Relaxed point defects in FeNi11Ca4O16 (P1)

Each is one defect in a periodic cell, named by the atoms that it adds and removes. Nearby atoms may have rearranged, and its site needn't be the most stable one. Unless it was free, the lattice is the bulk crystal's, which may come from another functional.

One Ni vacancy (Ca16Fe4Ni43O64, net moment 2 μB), relaxed in r2SCAN+U:
127
Lattice="-1.7179 -7.1906 -7.6745 -7.8741 -0.8788 7.6422 -9.7595 15.2973 7.6715" pbc="T T T"
O -2.697 -6.227 -6.019
O -5.259 -1.785 -4.642
Ni -3.496 -5.021 -4.286
Ni -6.132 -3.582 -3.834
Ni -3.503 -2.156 -3.383
Ca -6.138 -0.672 -2.884
O -4.394 -4.04 -2.712
O -7.157 -2.594 -2.194
O -1.888 -2.615 -2.188
Ni -5.243 -5.838 -1.945
O -4.247 -0.977 -1.646
Ni -7.889 -4.387 -1.486
Ni -8.85 3.701 -1.492
O -6.998 0.462 -1.102
Ca -5.253 -2.909 -0.964
O -8.769 -6.263 -0.87
O -4.418 1.811 -0.835
O -9.487 1.73 -0.674
Ni -2.61 -1.452 -0.469
Ni -7.885 -1.448 -0.477
O -6.253 -4.844 -0.297
O -7.161 3.216 -0.258
Ni -5.233 -0.002 -0.017
O -8.62 -3.215 0.25
O -9.553 4.863 0.25
Fe -7.881 1.444 0.415
Fe -2.637 1.44 0.459
O -6.145 -1.757 0.778
Ca -10.564 2.96 0.901
Ca -9.602 -5.157 0.951
Ca -5.233 2.957 0.966
O -3.496 -0.461 1.114
O -8.741 -0.394 1.091
O -9.721 7.644 1.12
Ni -6.992 -3.662 1.456
Ni -7.935 4.425 1.459
O -11.586 1.031 1.591
O -6.288 1.019 1.608
Ni -9.635 -2.236 1.898
Ni -4.364 -2.235 1.901
Ni -10.578 5.872 1.909
Ni -5.312 5.851 1.923
O -8.641 2.576 2.11
O -3.404 2.65 2.233
Ni -12.29 -0.789 2.348
Ni -7.016 -0.8 2.364
Ni -13.2 7.295 2.366
Ni -7.937 7.289 2.367
O -10.512 -3.984 2.675
O -11.433 4.063 2.709
O -6.191 4.054 2.708
Ca -9.688 0.692 2.873
Ca -4.39 0.688 2.875
O -7.877 -2.655 2.978
O -14.062 5.407 3.019
O -8.82 5.375 3.037
Ca -10.565 8.822 2.977
Ni -12.309 2.192 3.356
Ni -7.035 2.175 3.372
O -10.659 -1.237 3.534
O -5.389 -1.233 3.541
O -6.292 6.798 3.548
O -11.589 6.858 3.565
Ni -9.687 3.634 3.824
Ni -10.606 11.667 3.87
O -8.576 8.386 3.957
O -13.019 0.387 4.068
O -7.767 0.379 4.062
O -13.996 8.474 4.108
Ni -7.06 5.047 4.278
Ni -12.31 5.069 4.275
O -10.55 1.841 4.606
O -5.296 1.822 4.621
O -11.648 9.96 4.563
Ca -8.74 -1.576 4.76
Ca -14.964 6.529 4.758
Ca -9.677 6.611 4.799
O -13.169 3.163 4.928
O -7.92 3.158 4.922
O -8.774 11.383 4.891
Ni -11.392 -0.075 5.259
Ni -6.144 -0.086 5.269
Ni -12.335 8.039 5.255
Ni -7.107 8.026 5.276
O -15.939 4.601 5.459
O -10.684 4.614 5.453
Ni -14.019 1.386 5.702
Ni -8.78 1.362 5.721
O -13.074 6.23 5.999
O -7.789 6.232 6.021
Ni -11.419 2.826 6.171
Ni -12.364 10.89 6.185
O -9.64 -0.444 6.475
O -15.845 7.66 6.483
O -10.642 7.543 6.623
Ca -14.061 4.298 6.682
Ca -8.8 4.296 6.689
Ca -9.754 12.291 6.672
O -13.169 8.975 6.898
Ni -16.719 5.773 7.175
Ni -11.449 5.753 7.189
O -9.798 2.377 7.379
Ni -14.102 7.204 7.641
Ni -8.811 7.209 7.64
O -10.853 10.462 7.554
Ni -9.76 15.279 7.673
O -12.162 3.994 7.922
O -13.131 12.085 7.941
Fe -11.423 8.644 8
Fe -16.756 8.647 8.112
O -14.953 5.41 8.44
O -9.669 5.433 8.462
O -10.62 13.499 8.458
Ca -14.118 10.155 8.627
O -12.312 6.798 8.769
Ni -10.525 3.543 9.119
Ni -11.5 11.616 9.134
O -15.05 8.189 9.256
O -12.234 9.798 9.859
O -17.481 9.869 9.879
O -14.977 11.302 10.354
Ca -13.236 7.882 10.548
Ni -15.868 9.378 11.068
Ni -13.231 10.815 11.488
Ni -15.86 12.268 11.937
O -14.084 9.022 12.31
O -16.629 13.425 13.69
